Relaxed structures from a DFT study of interstitial H next to interstitial O in HfO2 (Pca21); at a 3-fold site of O

They can include metastable forms, forms that only their symmetry keeps from distorting, and reference structures, such as a clean host or a free molecule. Many lattices were held, and may come from another functional. Learned potentials proposed many of the starting structures, and made any amorphous part.

A supercell with the defect (1 H, 32 Hf and 65 O atoms, charge +1), relaxed in HSE06:
98
Lattice="10.4922 0 0 0 5.0301 10.1176 5.2461 -10.0602 0" pbc="T T T"
Hf 5.42 -8.894 0.02
Hf 10.645 -8.903 0.015
Hf 8.035 -6.218 0.003
Hf 2.735 -1.217 0.038
Hf 8.05 -1.182 0.023
O 11.904 -5.111 1.219
O 9.31 -4.802 1.238
O 11.12 -2.483 1.231
O 6.674 -5.212 1.265
O 4.062 -4.864 1.26
O 6.648 -0.187 1.271
O 1.44 -0.092 1.284
O 4.04 0.162 1.283
O 9.259 0.218 1.265
O 5.957 -7.874 1.828
O 11.201 -7.86 1.805
O 8.592 -7.171 1.811
O 13.805 -7.159 1.841
O 5.943 -2.866 1.823
O 3.29 -2.199 1.844
O 8.573 -2.137 1.877
Hf 5.112 -6.217 2.545
Hf 10.34 -6.165 2.524
Hf 13.076 -3.967 2.51
Hf 7.705 -3.847 2.525
Hf 5.087 -1.176 2.545
Hf 2.482 1.202 2.532
Hf 7.684 1.188 2.515
O 11.241 -2.929 2.575
Hf 10.28 -1.084 2.629
O 6.49 -5.216 3.798
O 11.759 -5.231 3.799
O 3.875 -4.832 3.816
O 9.101 -4.82 3.794
O 1.27 -0.204 3.822
O 6.471 -0.186 3.794
O 3.881 0.233 3.801
O 9.091 0.214 3.799
O 7.175 -7.893 4.349
O 9.808 -7.169 4.329
O 7.189 -2.857 4.35
O 7.175 2.154 4.344
O 15.05 -7.187 4.351
O 4.543 -2.161 4.37
O 9.835 -2.103 4.507
O 12.583 -2.969 4.574
H 13.281 -3.477 5.007
Hf 8.051 -6.21 5.06
Hf 13.288 -6.235 5.074
Hf 10.608 -3.904 5.098
Hf 5.483 -3.846 5.083
Hf 8.036 -1.161 5.093
Hf 2.859 -1.036 5.108
Hf 5.443 1.201 5.056
Hf 10.672 1.187 5.087
O 6.662 -5.218 6.332
O 11.893 -5.221 6.327
O 9.273 -4.848 6.337
O 14.503 -4.804 6.312
O 6.653 -0.176 6.332
O 11.904 -0.175 6.319
O 4.051 0.192 6.322
O 9.273 0.194 6.325
O 3.344 2.851 6.841
O 8.563 2.862 6.84
O 5.95 -2.868 6.887
O 11.173 -2.91 6.91
O 3.314 -2.151 6.902
O 8.537 -2.176 6.902
O 0.697 2.171 6.861
O 5.95 2.173 6.881
Hf 10.31 -6.215 7.624
Hf 15.546 -6.198 7.581
Hf 7.69 -3.87 7.629
Hf 12.933 -3.86 7.634
Hf 5.077 -1.186 7.614
Hf 10.301 -1.224 7.555
Hf 2.464 1.184 7.582
Hf 7.689 1.183 7.592
O 11.716 -0.26 8.801
O 9.061 0.141 8.817
O 6.43 -5.237 8.874
O 11.697 -5.229 8.869
O 9.05 -4.875 8.877
O 14.323 -4.863 8.862
O 6.459 -0.189 8.856
O 3.836 0.18 8.852
O 1.908 2.15 9.297
O 9.715 2.797 9.285
O 7.153 -2.863 9.411
O 12.416 -2.888 9.437
O 4.538 -2.173 9.414
O 9.783 -2.184 9.398
O 7.154 2.167 9.414
O 4.514 2.846 9.417
Hf 10.613 1.085 9.933
Hf 13.29 -1.191 10.109
Hf 5.428 1.173 10.114

A supercell with the defect (1 H, 32 Hf and 65 O atoms, charge +1), relaxed in PBEsol:
98
Lattice="10.4922 0 0 0 5.0301 10.1176 5.2461 -10.0602 0" pbc="T T T"
Hf 5.42 -8.899 0.009
Hf 10.645 -8.908 0.004
Hf 2.735 -1.216 0.032
Hf 8.053 -1.179 0.015
O 11.887 -5.118 1.222
O 9.298 -4.786 1.236
O 11.118 -2.495 1.229
O 6.66 -5.224 1.264
O 4.052 -4.853 1.255
O 6.633 -0.2 1.273
O 1.421 -0.108 1.29
O 4.024 0.175 1.283
O 9.245 0.232 1.262
O 5.947 -7.887 1.837
O 11.191 -7.87 1.813
O 8.583 -7.155 1.822
O 5.936 -2.878 1.83
O 13.795 -7.144 1.854
O 3.283 -2.183 1.86
O 8.569 -2.122 1.889
Hf 5.11 -6.21 2.534
Hf 10.339 -6.157 2.512
Hf 13.07 -3.963 2.509
Hf 7.704 -3.85 2.512
Hf 5.084 -1.172 2.535
Hf 2.48 1.201 2.523
Hf 7.68 1.184 2.504
O 11.227 -2.938 2.602
Hf 10.284 -1.075 2.619
O 6.502 -5.226 3.796
O 11.768 -5.24 3.802
O 3.887 -4.82 3.816
O 9.11 -4.809 3.792
O 1.283 -0.211 3.822
O 6.482 -0.196 3.793
O 3.893 0.245 3.799
O 9.102 0.232 3.799
O 9.817 -7.156 4.335
O 15.06 -7.171 4.363
O 7.2 -2.867 4.356
O 4.549 -2.151 4.381
O 7.185 2.142 4.352
O 1.939 2.155 4.361
O 9.851 -2.085 4.525
O 12.59 -2.979 4.581
Hf 8.054 -6.206 5.05
H 13.31 -3.494 5.016
Hf 5.443 1.198 5.047
Hf 13.29 -6.232 5.064
Hf 10.612 -3.905 5.088
Hf 5.488 -3.85 5.072
Hf 8.037 -1.153 5.08
Hf 2.859 -1.035 5.097
Hf 10.672 1.184 5.076
O 6.649 -5.232 6.332
O 11.879 -5.234 6.33
O 9.26 -4.836 6.337
O 14.487 -4.787 6.31
O 6.638 -0.19 6.331
O 11.887 -0.191 6.319
O 4.039 0.204 6.322
O 9.256 0.21 6.323
O 3.336 2.862 6.849
O 5.941 -2.883 6.897
O 11.165 -2.924 6.922
O 8.527 -2.164 6.908
O 3.305 -2.14 6.909
O 0.687 2.155 6.875
O 5.94 2.161 6.888
O 8.553 2.878 6.853
Hf 10.299 -1.218 7.541
Hf 10.309 -6.209 7.614
Hf 15.545 -6.192 7.57
Hf 7.69 -3.875 7.619
Hf 12.931 -3.864 7.628
Hf 5.075 -1.183 7.603
Hf 2.462 1.177 7.569
Hf 7.686 1.178 7.581
O 11.734 -0.279 8.8
O 9.069 0.146 8.81
O 6.444 -5.25 8.875
O 11.712 -5.243 8.871
O 9.062 -4.864 8.878
O 14.339 -4.852 8.861
O 6.471 -0.201 8.855
O 3.849 0.192 8.851
O 1.919 2.134 9.308
O 9.73 2.81 9.299
O 7.162 -2.877 9.422
O 4.546 -2.162 9.423
O 9.793 -2.171 9.406
O 7.167 2.153 9.422
O 4.522 2.86 9.429
O 12.427 -2.903 9.452
Hf 10.62 1.077 9.922
Hf 8.036 -1.184 10.11
Hf 13.291 -1.185 10.102
Hf 5.429 1.168 10.102

A supercell with the defect (1 H, 32 Hf and 65 O atoms, charge +1), relaxed in RPBE:
98
Lattice="10.4922 0 0 0 5.0301 10.1176 5.2461 -10.0602 0" pbc="T T T"
Hf 5.42 -8.9 -0.001
Hf 2.742 -1.209 0.022
Hf 8.056 -1.178 0.006
O 11.872 -5.136 1.212
O 4.035 -4.838 1.238
O 9.283 -4.77 1.221
O 11.114 -2.517 1.244
O 6.645 -5.239 1.252
O 6.62 -0.215 1.261
O 1.407 -0.121 1.28
O 4.011 0.189 1.27
O 9.236 0.24 1.251
O 11.172 -7.888 1.835
O 8.566 -7.135 1.845
O 5.928 -7.906 1.863
O 13.778 -7.126 1.876
O 5.918 -2.897 1.853
O 3.263 -2.16 1.89
O 8.555 -2.104 1.911
Hf 5.107 -6.204 2.523
Hf 10.34 -6.153 2.503
Hf 13.06 -3.958 2.498
Hf 7.706 -3.852 2.501
Hf 5.084 -1.17 2.526
Hf 2.48 1.2 2.514
Hf 7.681 1.182 2.495
O 11.175 -2.984 2.628
Hf 10.292 -1.073 2.611
O 11.783 -5.253 3.792
O 6.515 -5.239 3.783
O 3.9 -4.801 3.796
O 9.12 -4.797 3.781
O 1.3 -0.226 3.806
O 6.497 -0.209 3.781
O 9.118 0.249 3.785
O 3.907 0.258 3.785
O 9.835 -7.137 4.358
O 15.08 -7.148 4.387
O 7.22 -2.884 4.377
O 4.567 -2.131 4.404
O 1.958 2.133 4.384
O 7.204 2.123 4.373
O 12.599 -2.986 4.601
O 9.873 -2.058 4.564
Hf 8.053 -6.205 5.041
H 13.312 -3.501 5.026
Hf 5.443 1.198 5.039
Hf 13.29 -6.229 5.054
Hf 5.488 -3.852 5.06
Hf 10.608 -3.903 5.083
Hf 8.034 -1.149 5.071
Hf 2.86 -1.032 5.086
Hf 10.671 1.183 5.066
O 6.632 -5.248 6.319
O 11.862 -5.247 6.317
O 9.241 -4.819 6.325
O 14.47 -4.768 6.294
O 6.621 -0.204 6.318
O 11.87 -0.206 6.306
O 4.025 0.223 6.311
O 9.238 0.231 6.31
O 5.922 -2.903 6.918
O 3.286 -2.119 6.935
O 8.506 -2.144 6.931
O 5.922 2.143 6.911
O 11.162 2.136 6.897
O 3.319 2.883 6.871
O 8.534 2.9 6.872
O 11.146 -2.947 6.953
Hf 10.299 -1.216 7.526
Hf 10.311 -6.204 7.604
Hf 15.545 -6.189 7.558
Hf 7.688 -3.877 7.61
Hf 12.933 -3.865 7.622
Hf 5.076 -1.18 7.593
Hf 2.462 1.176 7.561
Hf 7.686 1.177 7.572
O 14.358 -4.836 8.849
O 11.749 -0.293 8.786
O 6.485 -0.215 8.842
O 3.865 0.207 8.837
O 9.08 0.153 8.793
O 6.461 -5.266 8.863
O 11.732 -5.261 8.861
O 9.081 -4.848 8.865
O 1.94 2.118 9.328
O 9.743 2.822 9.307
O 7.182 -2.896 9.444
O 9.814 -2.15 9.429
O 4.567 -2.142 9.445
O 7.187 2.133 9.446
O 12.449 -2.923 9.479
O 4.542 2.881 9.453
Hf 10.623 1.074 9.909
Hf 10.648 -3.878 10.112
Hf 8.038 -1.181 10.101
Hf 13.292 -1.182 10.093
Hf 5.429 1.165 10.092

A supercell with the defect (1 H, 32 Hf and 65 O atoms, charge +1), relaxed in r2SCAN:
98
Lattice="10.4922 0 0 0 5.0301 10.1176 5.2461 -10.0602 0" pbc="T T T"
Hf 5.42 -8.897 0.012
Hf 10.646 -8.905 0.008
Hf 2.736 -1.214 0.033
Hf 8.052 -1.179 0.016
O 11.891 -5.121 1.219
O 9.298 -4.789 1.232
O 11.119 -2.496 1.232
O 6.662 -5.222 1.261
O 4.051 -4.855 1.252
O 6.638 -0.198 1.269
O 1.427 -0.104 1.285
O 4.028 0.172 1.279
O 9.251 0.225 1.26
O 5.949 -7.884 1.839
O 11.193 -7.868 1.816
O 8.584 -7.159 1.822
O 5.936 -2.876 1.834
O 13.797 -7.15 1.852
O 3.28 -2.185 1.862
O 8.569 -2.127 1.889
Hf 5.109 -6.21 2.536
Hf 10.339 -6.159 2.515
Hf 13.068 -3.963 2.507
Hf 7.705 -3.85 2.515
Hf 5.085 -1.172 2.538
Hf 2.481 1.2 2.525
Hf 7.684 1.184 2.508
O 11.216 -2.951 2.606
Hf 10.286 -1.081 2.62
O 6.5 -5.225 3.793
O 11.769 -5.24 3.798
O 3.885 -4.821 3.809
O 9.11 -4.811 3.789
O 1.283 -0.213 3.817
O 6.481 -0.195 3.79
O 3.892 0.243 3.796
O 9.103 0.227 3.794
O 9.816 -7.159 4.339
O 15.059 -7.174 4.364
O 7.199 -2.865 4.358
O 4.55 -2.152 4.382
O 7.184 2.144 4.354
O 1.938 2.157 4.361
O 9.848 -2.087 4.528
O 12.586 -2.974 4.583
H 13.289 -3.48 5.019
Hf 8.052 -6.207 5.053
Hf 13.289 -6.232 5.067
Hf 5.485 -3.85 5.074
Hf 10.609 -3.902 5.089
Hf 8.034 -1.154 5.083
Hf 2.858 -1.034 5.098
Hf 5.443 1.199 5.05
Hf 10.671 1.185 5.078
O 6.65 -5.23 6.328
O 11.881 -5.231 6.325
O 9.26 -4.836 6.332
O 14.49 -4.791 6.306
O 6.64 -0.188 6.327
O 11.89 -0.188 6.315
O 4.04 0.204 6.318
O 9.257 0.209 6.319
O 5.942 -2.88 6.897
O 11.166 -2.921 6.924
O 8.527 -2.165 6.911
O 3.305 -2.141 6.912
O 0.69 2.159 6.874
O 5.942 2.164 6.891
O 3.336 2.861 6.851
O 8.554 2.875 6.853
Hf 10.3 -1.22 7.543
Hf 10.31 -6.209 7.616
Hf 15.546 -6.194 7.572
Hf 7.69 -3.874 7.621
Hf 12.933 -3.863 7.63
Hf 5.077 -1.183 7.605
Hf 2.464 1.179 7.573
Hf 7.688 1.179 7.584
O 11.73 -0.273 8.797
O 9.07 0.145 8.808
O 3.848 0.19 8.847
O 6.442 -5.248 8.872
O 11.71 -5.241 8.867
O 9.062 -4.865 8.874
O 14.337 -4.852 8.858
O 6.47 -0.199 8.851
O 1.919 2.139 9.307
O 9.728 2.807 9.296
O 7.162 -2.873 9.422
O 4.547 -2.163 9.425
O 9.793 -2.173 9.408
O 7.166 2.156 9.425
O 4.523 2.858 9.432
O 12.427 -2.899 9.451
Hf 10.618 1.079 9.925
Hf 8.035 -1.184 10.112
Hf 13.29 -1.186 10.102
Hf 5.429 1.169 10.105
